Relaxed structures from a DFT study of these cases:
- tricarbonyl(trimethylenemethane)ruthenium adsorbed on a full inhibitor layer of trimethoxy(propyl)silane (bound by Si(nPr)(OMe)3 + H* → SiC5H13O2* + CH4O; 2.3 per nm²) on hydroxylated monoclinic ZrO2(-111), with 4.5 bridging OH per nm²
- the reaction O-H* + Ru(tmm)(CO)3 → O-Ru(CO)3(tmm·H)* (Ru(tmm)(CO)3 = tricarbonyl(trimethylenemethane)ruthenium) at a full inhibitor layer of trimethoxy(propyl)silane (bound by Si(nPr)(OMe)3 + H* → SiC5H13O2* + CH4O; 2.3 per nm²) on hydroxylated monoclinic ZrO2(-111), with 4.5 bridging OH per nm²
- the reaction [C5H13O2Si]* + Ru(tmm)(CO)3 → [C5H13O2Si]Ru(tmm)(CO)2* + CO (Ru(tmm)(CO)3 = tricarbonyl(trimethylenemethane)ruthenium) at a full inhibitor layer of trimethoxy(propyl)silane (bound by Si(nPr)(OMe)3 + H* → SiC5H13O2* + CH4O; 2.3 per nm²) on hydroxylated monoclinic ZrO2(-111), with 4.5 bridging OH per nm²
- the reaction Ru(tmm)(CO)3 → Ru(tmm)(CO)2* + CO (Ru(tmm)(CO)3 = tricarbonyl(trimethylenemethane)ruthenium) at a full inhibitor layer of trimethoxy(propyl)silane (bound by Si(nPr)(OMe)3 + H* → SiC5H13O2* + CH4O; 2.3 per nm²) on hydroxylated monoclinic ZrO2(-111), with 4.5 bridging OH per nm²
- tricarbonyl(trimethylenemethane)ruthenium adsorbed on a full inhibitor layer of trimethoxy(propyl)silane (bound by Si(nPr)(OMe)3 + H* → SiC5H13O2* + CH4O; 2.3 per nm²), less one molecule per cell, on hydroxylated monoclinic ZrO2(-111), with 4.5 bridging OH per nm²
- the reaction O-H* + Ru(tmm)(CO)3 → O-Ru(CO)3(tmm·H)* (Ru(tmm)(CO)3 = tricarbonyl(trimethylenemethane)ruthenium) at a full inhibitor layer of trimethoxy(propyl)silane (bound by Si(nPr)(OMe)3 + H* → SiC5H13O2* + CH4O; 2.3 per nm²), less one molecule per cell, on hydroxylated monoclinic ZrO2(-111), with 4.5 bridging OH per nm²
- the reaction Ru(tmm)(CO)3 → Ru(tmm)(CO)2* + CO (Ru(tmm)(CO)3 = tricarbonyl(trimethylenemethane)ruthenium) at a full inhibitor layer of trimethoxy(propyl)silane (bound by Si(nPr)(OMe)3 + H* → SiC5H13O2* + CH4O; 2.3 per nm²), less one molecule per cell, on hydroxylated monoclinic ZrO2(-111), with 4.5 bridging OH per nm²
- the reaction [C5H13O2Si]* + Ru(tmm)(CO)3 → [C5H13O2Si]Ru(tmm)(CO)2* + CO (Ru(tmm)(CO)3 = tricarbonyl(trimethylenemethane)ruthenium) at a full inhibitor layer of trimethoxy(propyl)silane (bound by Si(nPr)(OMe)3 + H* → SiC5H13O2* + CH4O; 2.3 per nm²), less one molecule per cell, on hydroxylated monoclinic ZrO2(-111), with 4.5 bridging OH per nm²

They can include metastable forms and reference structures, such as a clean host or a free molecule. Learned potentials proposed many of the starting structures, and made any amorphous part.

A slab (C22H54O87RuSi3Zr36), relaxed in r2SCAN+rVV10 with the first 45 atoms held:
203
Lattice="11.9703 0 0 -4.9808 11.1149 0 0 0 32.5" pbc="T T F"
H 0.136 2.003 6.001
H 6.455 5.707 6.001
H 0.808 9.414 6
H 7.439 2.711 6.131
H 1.79 6.416 6.131
H -3.862 10.115 6.135
O -0.314 2.757 6.399
O 6.005 6.461 6.4
O 0.357 10.167 6.4
O 7.946 3.331 6.665
O 2.297 7.037 6.664
O -3.355 10.739 6.665
O 10.665 0.424 7.316
O 5.014 4.129 7.315
O -0.636 7.834 7.316
O 4.149 0.677 7.63
O 8.146 0.699 7.563
Zr 9.684 2.355 7.648
O -1.501 4.382 7.631
O 2.496 4.404 7.561
Zr 4.033 6.059 7.648
O -3.155 8.109 7.562
O 4.819 8.087 7.63
Zr -1.617 9.764 7.648
Zr 3.741 2.632 8.046
Zr -1.91 6.337 8.046
Zr 4.411 10.042 8.046
Zr 6.226 0.108 8.101
Zr 0.575 3.813 8.1
Zr 6.894 7.518 8.101
O 1.751 2.014 8.175
O 8.07 5.719 8.178
O 2.42 9.424 8.178
Zr 0.501 0.4 8.405
Zr 6.821 4.106 8.405
Zr 1.17 7.811 8.405
O 5.89 2.14 8.743
O 0.24 5.845 8.743
O 6.559 9.55 8.743
O -0.659 2.231 9.026
O 5.661 5.936 9.027
O 0.01 9.641 9.027
O 8.57 3.07 9.241
O 2.919 6.775 9.241
O -2.731 10.48 9.241
O 3.788 2.988 9.99
O -1.862 6.692 9.989
O 4.459 10.396 9.989
O 6.672 0.175 10.317
O 1.022 3.88 10.317
O 7.342 7.584 10.317
O 0.251 0.317 10.539
O 6.57 4.022 10.539
O 0.919 7.726 10.539
Zr 5.544 2.036 10.862
Zr -0.103 5.74 10.863
Zr 6.217 9.444 10.861
O 4.252 0.467 11.104
O -1.398 4.172 11.104
O 4.922 7.876 11.107
Zr -0.265 2.323 11.156
Zr 6.054 6.027 11.156
Zr 0.404 9.732 11.154
Zr 8.619 3.541 11.267
Zr 2.968 7.242 11.269
Zr -2.683 10.95 11.268
O 9.731 1.737 11.383
O 4.08 5.44 11.381
O -1.57 9.146 11.382
Zr 8.446 0.151 11.578
Zr 2.795 3.857 11.584
Zr -2.854 7.561 11.582
O 1.796 1.856 11.909
O 8.116 5.56 11.908
O 2.467 9.262 11.905
O 7.292 1.981 12.075
O 1.641 5.684 12.079
O -4.009 9.39 12.078
O 4.588 2.997 12.448
O -1.062 6.701 12.447
O 5.26 10.406 12.444
O -0.269 2.663 13.194
O 6.047 6.362 13.195
O 0.4 10.07 13.19
O 8.911 3.596 13.483
O 3.257 7.295 13.488
O -2.393 11.006 13.483
O 8.13 0.046 13.67
O 2.482 3.755 13.682
O -3.172 7.457 13.677
Zr 1.488 1.746 14.057
Zr 7.806 5.45 14.058
Zr 2.157 9.154 14.052
Zr 7.646 2.026 14.3
Zr 1.995 5.732 14.32
Zr -3.653 9.437 14.31
O 0.257 0.16 14.537
O 5.67 1.479 14.478
Zr 4.534 3.271 14.471
O 6.578 3.861 14.535
O 0.02 5.186 14.484
Zr -1.12 6.978 14.468
O 0.924 7.571 14.539
O 6.342 8.89 14.483
Zr 5.204 10.68 14.462
Zr -1.275 3.614 14.729
Zr 5.046 7.319 14.731
Zr -0.606 11.021 14.725
O 9.735 1.652 14.999
O 4.087 5.358 15.017
O -1.568 9.066 14.998
O 3.276 1.728 15.118
O -2.375 5.436 15.118
O 3.945 9.143 15.11
O 0.526 2.771 15.695
O 6.845 6.474 15.691
O 1.199 10.182 15.689
H 1.075 3.473 16.1
H 7.394 7.177 16.093
H 1.751 10.898 16.069
O 7.712 1.381 16.275
O 2.062 5.118 16.305
O -3.586 8.811 16.294
O 10.245 0.107 16.744
O 4.589 3.818 16.737
O -1.062 7.524 16.747
Si 9.254 1.527 16.826
O 9.913 3.15 16.78
Si 3.61 5.25 16.844
O 4.259 6.879 16.78
Si -2.045 8.948 16.846
O -1.371 10.561 16.784
H 6.127 2.58 17.311
H 0.148 0.682 17.434
H 0.492 6.35 17.422
H 0.842 8.089 17.351
H 6.823 10.052 17.407
H 3.951 1.339 17.46
H -1.552 5.004 17.482
H 4.793 8.736 17.456
C 0.079 7.343 17.6
C 6.383 11.026 17.621
C 5.594 3.452 17.691
H 6.309 4.272 17.81
C 3.916 0.329 17.868
C -1.772 4.014 17.882
C 4.38 7.813 17.858
H 4.885 0.065 18.3
H 3.398 8.036 18.278
H -0.909 3.636 18.437
H 2.529 10.929 18.376
H 9.335 4.09 18.545
H 8.012 7.415 18.532
H 3.144 0.283 18.634
H 2.897 3.036 18.608
H -0.214 7.441 18.644
H 5.035 7.414 18.634
C 8.869 1.467 18.684
H 5.144 3.219 18.659
C 3.31 5.17 18.72
C -2.395 8.887 18.715
H 6.06 11.071 18.663
H 1.484 4.041 18.751
H 8.131 2.263 18.85
H -2.405 6.734 18.946
H -3.087 9.711 18.935
H 2.741 6.053 19.034
C 8.242 0.14 19.124
C 2.509 3.924 19.119
C -3.068 7.582 19.149
H 4.027 10.473 19.147
H 9.713 1.71 19.338
H 4.244 5.208 19.296
H -1.515 9.072 19.345
O -0.317 5.659 20.447
C 7.563 0.221 20.487
H 6.75 0.951 20.47
C 2.498 3.671 20.622
C 8.51 7.575 20.622
H 7.828 8.4 20.846
H 2.163 10.372 20.79
H 1.875 2.812 20.887
O 7.448 3.798 20.943
H 8.013 6.644 20.908
H 3.509 3.475 20.989
C -0.887 4.935 21.126
H 2.119 4.542 21.162
H 8.269 0.537 21.261
H -2.58 7.695 21.26
O 11.335 1.138 21.38
C 8.482 3.767 21.434
C 10.875 2.134 21.705
Ru 10.165 3.792 22.348
H -1.768 6.286 23.732
C -2.359 5.383 23.822
H 8.543 5.524 23.933
H 0.263 4.907 23.966
C -0.373 4.035 24.051
C 9.42 3.03 24.321
H 0.119 3.115 24.342
H 8.348 3.116 24.446
C -1.752 4.215 24.382
H 9.861 2.087 24.62

A slab (C22H54O87RuSi3Zr36), relaxed in r2SCAN+rVV10 with the first 45 atoms held:
203
Lattice="11.9703 0 0 -4.9808 11.1149 0 0 0 32.5" pbc="T T F"
H 0.136 2.003 6.001
H 6.455 5.707 6.001
H 0.808 9.414 6
H 7.439 2.711 6.131
H 1.79 6.416 6.131
H -3.862 10.115 6.135
O -0.314 2.757 6.399
O 6.005 6.461 6.4
O 0.357 10.167 6.4
O 7.946 3.331 6.665
O 2.297 7.037 6.664
O -3.355 10.739 6.665
O 10.665 0.424 7.316
O 5.014 4.129 7.315
O -0.636 7.834 7.316
O 4.149 0.677 7.63
O 8.146 0.699 7.563
Zr 9.684 2.355 7.648
O -1.501 4.382 7.631
O 2.496 4.404 7.561
Zr 4.033 6.059 7.648
O -3.155 8.109 7.562
O 4.819 8.087 7.63
Zr -1.617 9.764 7.648
Zr 3.741 2.632 8.046
Zr -1.91 6.337 8.046
Zr 4.411 10.042 8.046
Zr 6.226 0.108 8.101
Zr 0.575 3.813 8.1
Zr 6.894 7.518 8.101
O 1.751 2.014 8.175
O 8.07 5.719 8.178
O 2.42 9.424 8.178
Zr 0.501 0.4 8.405
Zr 6.821 4.106 8.405
Zr 1.17 7.811 8.405
O 5.89 2.14 8.743
O 0.24 5.845 8.743
O 6.559 9.55 8.743
O -0.659 2.231 9.026
O 5.661 5.936 9.027
O 0.01 9.641 9.027
O 8.57 3.07 9.241
O 2.919 6.775 9.241
O -2.731 10.48 9.241
O 3.788 2.988 9.989
O -1.862 6.692 9.989
O 4.459 10.397 9.989
O 6.672 0.174 10.317
O 1.021 3.88 10.317
O 7.342 7.584 10.317
O 0.251 0.317 10.539
O 6.57 4.022 10.539
O 0.92 7.727 10.54
Zr 5.544 2.036 10.862
Zr -0.104 5.74 10.863
Zr 6.216 9.444 10.862
O 4.252 0.467 11.105
O -1.398 4.172 11.105
O 4.922 7.877 11.106
Zr -0.266 2.323 11.157
Zr 6.054 6.027 11.156
Zr 0.404 9.732 11.154
Zr 8.619 3.54 11.267
Zr 2.968 7.243 11.269
Zr -2.683 10.95 11.267
O 9.731 1.736 11.383
O 4.08 5.441 11.382
O -1.57 9.146 11.383
Zr 8.446 0.151 11.58
Zr 2.795 3.857 11.583
Zr -2.854 7.561 11.582
O 1.795 1.856 11.908
O 8.116 5.559 11.908
O 2.467 9.264 11.907
O 7.292 1.981 12.074
O 1.64 5.685 12.078
O -4.008 9.39 12.077
O 4.587 2.999 12.447
O -1.062 6.7 12.448
O 5.259 10.405 12.445
O -0.273 2.66 13.197
O 6.048 6.364 13.194
O 0.401 10.07 13.191
O 8.911 3.593 13.486
O 3.256 7.298 13.485
O -2.391 11.007 13.482
O 8.133 0.048 13.676
O 2.479 3.754 13.678
O -3.171 7.456 13.677
Zr 1.486 1.746 14.057
Zr 7.807 5.449 14.057
Zr 2.157 9.154 14.053
Zr 7.645 2.03 14.303
Zr 1.994 5.732 14.316
Zr -3.653 9.438 14.305
O 0.258 0.157 14.534
O 5.669 1.482 14.474
Zr 4.531 3.274 14.469
O 6.576 3.865 14.534
O 0.019 5.186 14.486
Zr -1.12 6.976 14.47
O 0.924 7.571 14.54
O 6.341 8.888 14.482
Zr 5.205 10.678 14.465
Zr -1.273 3.614 14.737
Zr 5.044 7.315 14.728
Zr -0.605 11.025 14.724
O 9.736 1.649 15.014
O 4.078 5.359 15.007
O -1.567 9.066 14.998
O 3.276 1.732 15.117
O -2.376 5.434 15.12
O 3.946 9.137 15.113
O 0.528 2.769 15.692
O 6.847 6.475 15.694
O 1.2 10.184 15.688
H 1.075 3.469 16.103
H 7.398 7.186 16.081
H 1.748 10.891 16.085
O 7.702 1.423 16.283
O 2.058 5.114 16.3
O -3.589 8.815 16.288
O 10.231 0.106 16.734
O 4.595 3.827 16.742
Si 9.25 1.538 16.828
O 9.921 3.155 16.791
Si 3.602 5.246 16.848
O 4.272 6.861 16.787
O -1.072 7.524 16.75
Si -2.047 8.952 16.838
O -1.372 10.566 16.776
H 6.201 2.68 17.32
H 6.797 10.003 17.324
H 4.2 1.288 17.448
H 0.492 6.36 17.418
H 0.819 8.102 17.391
H -1.365 4.936 17.546
H 4.628 8.753 17.455
C 0.062 7.342 17.613
C 5.63 3.532 17.689
C 6.238 10.859 17.704
H 6.303 4.389 17.784
C 3.84 0.348 17.865
H -0.055 0.576 17.851
C 10.002 4.089 17.873
C 4.549 7.75 17.873
H 9.006 4.456 18.13
H 2.912 0.543 18.403
H 5.487 7.468 18.358
H 7.078 0.317 18.499
H 8.027 7.424 18.453
H -0.396 11.049 18.547
H 2.987 3.012 18.612
H 3.739 7.734 18.6
C 8.894 1.441 18.692
H 5.203 3.298 18.667
H -1.506 3.623 18.744
H 1.514 3.932 18.742
C 3.28 5.162 18.719
H -0.246 7.413 18.655
C -2.412 8.924 18.704
H 3.505 10.42 18.66
H 5.768 10.602 18.657
H -3.08 9.776 18.887
C 8.026 0.226 19.038
H 8.345 2.342 18.985
H 2.653 6.013 19.013
C 2.542 3.876 19.116
H -2.458 6.801 19.13
C -3.141 7.658 19.162
H 9.804 1.44 19.303
H 4.199 5.259 19.312
H -1.543 9.097 19.351
C 7.749 0.075 20.53
C 2.536 3.629 20.62
O 7.398 4.142 20.595
O -0.237 5.909 20.625
C 8.242 7.799 20.562
H 7.543 8.639 20.599
H 2.08 10.365 20.734
H 7.305 0.989 20.936
H 2.009 2.706 20.879
H 7.7 6.905 20.878
H 3.557 3.542 21.003
H 3.688 10.991 21.086
H 2.058 4.456 21.15
C 8.33 4.203 21.258
C -0.975 5.323 21.276
H -2.945 7.998 21.299
H 10.053 1.608 21.496
H -0.234 2.353 21.498
C 10.754 2.295 21.951
Ru 9.853 4.297 22.41
C 10.613 2.597 23.34
H 8.541 1.959 23.39
H 0.495 3.722 23.413
C 9.204 5.757 23.463
C 9.263 2.648 23.81
C -0.504 3.638 23.823
O 8.828 6.612 24.123
H 9.075 2.981 24.823
H -0.638 3.997 24.836

A slab (C22H54O87RuSi3Zr36), relaxed in r2SCAN+rVV10 with the first 45 atoms held:
203
Lattice="11.9703 0 0 -4.9808 11.1149 0 0 0 32.5" pbc="T T F"
H 0.136 2.003 6.001
H 6.455 5.707 6.001
H 0.808 9.414 6
H 7.439 2.711 6.131
H 1.79 6.416 6.131
H -3.862 10.115 6.135
O -0.314 2.757 6.399
O 6.005 6.461 6.4
O 0.357 10.167 6.4
O 7.946 3.331 6.665
O 2.297 7.037 6.664
O -3.355 10.739 6.665
O 10.665 0.424 7.316
O 5.014 4.129 7.315
O -0.636 7.834 7.316
O 4.149 0.677 7.63
O 8.146 0.699 7.563
Zr 9.684 2.355 7.648
O -1.501 4.382 7.631
O 2.496 4.404 7.561
Zr 4.033 6.059 7.648
O -3.155 8.109 7.562
O 4.819 8.087 7.63
Zr -1.617 9.764 7.648
Zr 3.741 2.632 8.046
Zr -1.91 6.337 8.046
Zr 4.411 10.042 8.046
Zr 6.226 0.108 8.101
Zr 0.575 3.813 8.1
Zr 6.894 7.518 8.101
O 1.751 2.014 8.175
O 8.07 5.719 8.178
O 2.42 9.424 8.178
Zr 0.501 0.4 8.405
Zr 6.821 4.106 8.405
Zr 1.17 7.811 8.405
O 5.89 2.14 8.743
O 0.24 5.845 8.743
O 6.559 9.55 8.743
O -0.659 2.231 9.026
O 5.661 5.936 9.027
O 0.01 9.641 9.027
O 8.57 3.07 9.241
O 2.919 6.775 9.241
O -2.731 10.48 9.241
O 3.786 2.987 9.99
O -1.861 6.692 9.99
O 4.459 10.396 9.988
O 6.671 0.174 10.317
O 1.023 3.879 10.318
O 7.342 7.584 10.317
O 0.252 0.318 10.539
O 6.57 4.023 10.538
O 0.919 7.726 10.54
Zr 5.543 2.036 10.862
Zr -0.103 5.739 10.863
Zr 6.216 9.444 10.862
O 4.252 0.467 11.105
O -1.397 4.172 11.102
O 4.921 7.877 11.106
Zr -0.265 2.322 11.157
Zr 6.054 6.027 11.155
Zr 0.404 9.731 11.155
Zr 8.619 3.542 11.265
Zr 2.966 7.243 11.27
Zr -2.683 10.95 11.268
O 9.731 1.737 11.382
O 4.079 5.441 11.38
O -1.57 9.146 11.381
Zr 8.446 0.152 11.576
Zr 2.795 3.858 11.585
Zr -2.854 7.562 11.58
O 1.796 1.855 11.912
O 8.117 5.56 11.906
O 2.465 9.262 11.906
O 7.292 1.982 12.071
O 1.64 5.684 12.082
O -4.008 9.391 12.075
O 4.588 2.999 12.446
O -1.06 6.699 12.449
O 5.261 10.408 12.443
O -0.269 2.665 13.196
O 6.048 6.362 13.191
O 0.396 10.064 13.194
O 8.911 3.595 13.481
O 3.255 7.295 13.487
O -2.39 11.003 13.486
O 8.13 0.048 13.667
O 2.483 3.755 13.684
O -3.17 7.459 13.675
Zr 1.488 1.745 14.06
Zr 7.806 5.448 14.054
Zr 2.155 9.153 14.054
Zr 7.645 2.027 14.293
Zr 1.996 5.731 14.325
Zr -3.653 9.438 14.307
O 0.257 0.161 14.534
O 5.667 1.479 14.468
Zr 4.533 3.27 14.47
O 6.578 3.862 14.531
O 0.023 5.185 14.496
Zr -1.117 6.976 14.468
O 0.926 7.568 14.546
O 6.341 8.892 14.475
Zr 5.203 10.684 14.461
Zr -1.276 3.613 14.733
Zr 5.047 7.322 14.724
Zr -0.603 11.021 14.732
O 9.733 1.653 15.002
O 4.088 5.36 15.014
O -1.566 9.06 15.011
O 3.276 1.728 15.121
O -2.375 5.435 15.113
O 3.946 9.145 15.105
O 0.523 2.768 15.696
O 6.848 6.476 15.688
O 1.201 10.184 15.689
H 1.071 3.465 16.11
H 7.396 7.185 16.083
H 1.754 10.898 16.072
O 7.7 1.382 16.264
O 2.072 5.119 16.316
O -3.594 8.821 16.289
O 10.232 0.111 16.742
O 4.605 3.822 16.734
Si 9.239 1.529 16.826
O 9.897 3.155 16.78
Si 3.625 5.255 16.839
O 4.269 6.887 16.77
O -1.08 7.514 16.755
Si -2.051 8.948 16.842
O -1.368 10.559 16.79
H 6.175 2.619 17.296
H 0.483 6.325 17.373
H 4.764 8.761 17.423
H 6.823 10.059 17.376
H 4.155 1.291 17.469
H -1.607 5.025 17.466
H 0.074 0.69 17.578
H 0.733 8.064 17.605
C 5.642 3.495 17.667
H 6.35 4.327 17.741
C -0.004 7.256 17.666
C 6.334 10.992 17.655
C 4.449 7.809 17.849
C 3.878 0.324 17.886
C 10.052 4.064 17.875
H 9.103 4.202 18.393
H 7.965 7.458 18.436
H 3.508 7.967 18.376
H 2.33 11.091 18.44
H 2.988 0.453 18.502
H 5.206 7.439 18.543
H -0.284 11.048 18.495
H 2.987 3.048 18.615
H -1.166 3.691 18.574
C 8.848 1.469 18.68
H 5.224 3.283 18.653
C 3.365 5.191 18.719
H -0.38 7.176 18.688
C -2.424 8.902 18.706
H 5.962 10.929 18.679
H 8.155 2.297 18.871
H 1.575 4.01 18.936
H -3.076 9.763 18.909
H 2.77 6.057 19.032
H 3.855 10.439 18.982
C 8.156 0.173 19.11
H -2.531 6.763 19.052
C -3.182 7.642 19.134
C 2.64 3.92 19.181
H 9.711 1.654 19.326
H 4.314 5.286 19.263
H -1.55 9.045 19.354
C 7.662 0.214 20.552
C 8.233 7.744 20.55
H 7.515 8.565 20.622
H 6.932 1.018 20.689
C 2.822 3.655 20.671
O -0.174 1.579 20.819
O 7.699 4.016 20.789
H 2.205 10.391 20.848
H 3.875 3.473 20.904
H 0.3 5.259 20.903
H -1.288 6.19 20.896
H 7.726 6.826 20.861
H 2.249 2.79 21.012
H 8.489 0.403 21.244
H 2.516 4.526 21.258
H -2.94 7.956 21.268
C -0.763 2.387 21.378
C 8.686 3.877 21.354
C -0.618 5.518 21.418
Ru -1.658 3.764 22.355
C -0.637 5.508 22.848
H 1.086 4.196 23.002
H -2.621 6.381 22.956
C -1.925 5.707 23.437
C 0.151 4.485 23.462
C 9.621 2.623 23.724
H 0.083 4.353 24.535
H -2.027 5.596 24.509
O 9.219 1.964 24.567

A slab (C15H48O84Si3Zr36), relaxed in r2SCAN+rVV10 with the first 45 atoms held:
186
Lattice="11.9703 0 0 -4.9808 11.1149 0 0 0 30" pbc="T T F"
H 0.136 2.003 6.001
H 6.455 5.707 6.001
H 0.808 9.414 6
H 7.439 2.711 6.131
H 1.79 6.416 6.131
H -3.862 10.115 6.135
O -0.314 2.757 6.399
O 6.005 6.461 6.4
O 0.357 10.167 6.4
O 7.946 3.331 6.665
O 2.297 7.037 6.664
O -3.355 10.739 6.665
O 10.665 0.424 7.316
O 5.014 4.129 7.315
O -0.636 7.834 7.316
O 4.149 0.677 7.63
O 8.146 0.699 7.563
Zr 9.684 2.355 7.648
O -1.501 4.382 7.631
O 2.496 4.404 7.561
Zr 4.033 6.059 7.648
O -3.155 8.109 7.562
O 4.819 8.087 7.63
Zr -1.617 9.764 7.648
Zr 3.741 2.632 8.046
Zr -1.91 6.337 8.046
Zr 4.411 10.042 8.046
Zr 6.226 0.108 8.101
Zr 0.575 3.813 8.1
Zr 6.894 7.518 8.101
O 1.751 2.014 8.175
O 8.07 5.719 8.178
O 2.42 9.424 8.178
Zr 0.501 0.4 8.405
Zr 6.821 4.106 8.405
Zr 1.17 7.811 8.405
O 5.89 2.14 8.743
O 0.24 5.845 8.743
O 6.559 9.55 8.743
O -0.659 2.231 9.026
O 5.661 5.936 9.027
O 0.01 9.641 9.027
O 8.57 3.07 9.241
O 2.919 6.775 9.241
O -2.731 10.48 9.241
O 3.788 2.987 9.989
O -1.862 6.692 9.989
O 4.458 10.397 9.99
O 6.672 0.174 10.318
O 1.022 3.879 10.317
O 7.341 7.585 10.317
O 0.25 0.317 10.539
O 6.57 4.022 10.539
O 0.92 7.727 10.54
Zr 5.545 2.035 10.862
Zr -0.104 5.74 10.862
Zr 6.215 9.445 10.862
O 4.252 0.467 11.105
O -1.398 4.172 11.105
O 4.922 7.877 11.106
Zr -0.265 2.323 11.156
Zr 6.054 6.028 11.156
Zr 0.404 9.733 11.156
Zr 8.618 3.539 11.267
Zr 2.968 7.244 11.268
Zr -2.683 10.949 11.268
O 9.73 1.736 11.381
O 4.08 5.441 11.382
O -1.57 9.146 11.382
Zr 8.446 0.152 11.581
Zr 2.796 3.857 11.582
Zr -2.854 7.562 11.581
O 1.797 1.855 11.908
O 8.116 5.56 11.907
O 2.466 9.264 11.908
O 7.292 1.98 12.076
O 1.641 5.685 12.076
O -4.009 9.39 12.076
O 4.589 2.997 12.447
O -1.061 6.702 12.447
O 5.259 10.407 12.447
O -0.271 2.659 13.194
O 6.048 6.364 13.193
O 0.398 10.069 13.194
O 8.91 3.593 13.484
O 3.258 7.298 13.485
O -2.392 11.004 13.485
O 8.131 0.048 13.676
O 2.481 3.753 13.678
O -3.17 7.458 13.676
Zr 1.488 1.744 14.056
Zr 7.807 5.449 14.055
Zr 2.157 9.154 14.055
Zr 7.646 2.028 14.307
Zr 1.995 5.733 14.31
Zr -3.654 9.437 14.308
O 0.257 0.158 14.54
O 5.671 1.479 14.483
Zr 4.533 3.271 14.468
O 6.577 3.863 14.536
O 0.02 5.185 14.482
Zr -1.118 6.976 14.467
O 0.926 7.569 14.538
O 6.34 8.89 14.483
Zr 5.203 10.682 14.467
Zr -1.274 3.613 14.729
Zr 5.046 7.319 14.729
Zr -0.605 11.021 14.73
O 9.736 1.651 15.008
O 4.085 5.357 15.01
O -1.566 9.061 15.007
O 3.276 1.729 15.117
O -2.375 5.435 15.114
O 3.945 9.141 15.113
O 0.528 2.768 15.691
O 6.847 6.473 15.69
O 1.198 10.179 15.692
H 1.074 3.471 16.096
H 7.395 7.179 16.089
H 1.746 10.887 16.087
O 7.706 1.415 16.29
O 2.056 5.126 16.294
O -3.594 8.82 16.291
O 10.228 0.115 16.749
O 4.582 3.822 16.742
O -1.07 7.522 16.748
Si 9.248 1.543 16.842
O 9.915 3.161 16.781
Si 3.601 5.252 16.84
O 4.265 6.871 16.78
Si -2.052 8.949 16.843
O -1.385 10.566 16.784
H 6.149 2.626 17.324
H 0.524 6.361 17.333
H 6.83 10.056 17.337
H 4.125 1.303 17.463
H -1.48 5 17.471
H 4.829 8.713 17.468
H 0.025 0.669 17.688
C 5.599 3.492 17.693
C -0.004 7.255 17.667
H 0.701 8.093 17.671
C 6.305 10.95 17.674
H 6.298 4.329 17.793
C 3.731 0.373 17.869
C 10.008 4.102 17.855
C 4.37 7.806 17.858
H 9.011 4.375 18.206
H 3.379 8.061 18.235
H 2.759 0.579 18.317
H 7.229 0.141 18.472
H 7.913 7.525 18.496
H 1.478 3.994 18.592
H -0.569 11.091 18.624
C 8.895 1.484 18.709
H 2.927 3.035 18.693
H 5.159 3.266 18.667
H -1.378 3.687 18.676
C 3.267 5.178 18.709
H -0.398 7.1 18.675
H 4.98 7.394 18.662
C -2.402 8.883 18.71
H 5.904 10.79 18.677
H -2.555 6.73 18.888
H 3.731 10.45 18.914
H 8.277 2.359 18.951
H 2.689 6.065 18.997
H -3.035 9.746 18.956
C 8.113 0.23 19.113
C 2.451 3.938 19.091
C -3.159 7.615 19.116
H 9.787 1.579 19.34
H 4.179 5.22 19.317
H -1.508 8.994 19.337
C 7.681 0.235 20.575
C 2.251 3.784 20.594
C 8.419 7.592 20.589
H 7.046 1.099 20.788
H 1.645 2.908 20.837
H 7.781 8.445 20.832
H 2.138 10.449 20.836
H 7.875 6.681 20.851
H 1.753 4.662 21.013
H 3.211 3.678 21.107
H 8.545 0.294 21.241
H -2.669 7.651 21.231
